Relaxed crystal structures

CaTcO3 (Pnma), relaxed in PBE:
{"group": "Pnma", "cell": {"a": 5.59, "b": 7.765, "c": 5.422}, "sites": [["Ca", "4c", 0.0536, 0.25, 0.487], ["Tc", "4a", 0, 0, 0], ["O", "4c", 0.4741, 0.25, 0.5919], ["O", "8d", 0.2051, 0.5471, 0.7014]]}

KTcO4 (I41/a), relaxed in PBE:
{"group": "I4_1/a", "origin": 2, "cell": {"a": 5.786, "c": 13.098}, "sites": [["K", "4b", 0, 0.25, 0.625], ["Tc", "4a", 0, 0.25, 0.125], ["O", "16f", 0.11, 0.0305, 0.2001]]}

NaTcO4 (I41/a), relaxed in PBE:
{"group": "I4_1/a", "origin": 2, "cell": {"a": 5.461, "c": 11.974}, "sites": [["Na", "4b", 0, 0.25, 0.625], ["Tc", "4a", 0, 0.25, 0.125], ["O", "16f", 0.1223, 0.0191, 0.2065]]}

LiTcO4 (F-43m), relaxed in PBE:
{"group": "F-43m", "cell": {"a": 8.497}, "sites": [["Li", "4a", 0, 0, 0], ["Tc", "4c", 0.25, 0.25, 0.25], ["O", "16e", 0.133, 0.133, 0.133]]}

Li2TcO3 (C2/m), relaxed in PBE:
{"group": "C2/m", "cell": {"a": 5.202, "b": 8.389, "c": 5.283, "beta": 109.83}, "sites": [["Li", "2b", 0, 0.5, 0], ["Li", "2c", 0, 0, 0.5], ["Li", "4h", 0, 0.669, 0.5], ["Tc", "4g", 0, 0.1426, 0], ["O", "4i", 0.2546, 0, 0.2653], ["O", "8j", 0.2531, 0.3249, 0.2215]]}

Mg2TcO4 (Imm2), relaxed in PBE:
{"group": "Imm2", "cell": {"a": 5.741, "b": 6.112, "c": 8.848}, "sites": [["Mg", "2a", 0, 0, 0], ["Mg", "2b", 0, 0.5, 0.2302], ["Mg", "4d", 0, 0.2436, 0.5975], ["Tc", "4c", 0.2822, 0, 0.3548], ["O", "4c", 0.2461, 0, 0.5805], ["O", "4c", 0.2715, 0, 0.1289], ["O", "4d", 0, 0.2219, 0.3596], ["O", "4d", 0, 0.2415, 0.8462]]}

NaTcO3 (Pnma), relaxed in PBE:
{"group": "Pnma", "cell": {"a": 5.44, "b": 7.671, "c": 5.43}, "sites": [["Na", "4c", 0.0077, 0.25, 0.4992], ["Tc", "4a", 0, 0, 0], ["O", "4c", 0.4975, 0.25, 0.5308], ["O", "8d", 0.2293, 0.5157, 0.7292]]}

Li3Tc2O8 (R-3m), relaxed in PBE:
{"group": "R-3m", "cell": {"a": 5.84, "c": 16.427}, "sites": [["Li", "3a", 0, 0, 0], ["Li", "6c", 0, 0, 0.1607], ["Tc", "6c", 0, 0, 0.3867], ["O", "6c", 0, 0, 0.2812], ["O", "18h", 0.1654, 0.8346, 0.5802]]}

LiTcO4 (P63mc), relaxed in PBE:
{"group": "P6_3mc", "cell": {"a": 6.011, "c": 9.797}, "sites": [["Li", "2b", "1/3", "2/3", 0.375], ["Tc", "2b", "1/3", "2/3", -0.0004], ["O", "2b", "1/3", "2/3", 0.1753], ["O", "6c", 0.4893, 0.5107, 0.9411]]}

LiTcO4 (Cmcm), relaxed in PBE:
{"group": "Cmcm", "cell": {"a": 5.833, "b": 8.705, "c": 6.79}, "sites": [["Li", "4a", 0, 0, 0], ["Tc", "4c", 0, 0.3478, 0.25], ["O", "8g", 0.2428, 0.4633, 0.25], ["O", "8f", 0, 0.2335, 0.0444]]}
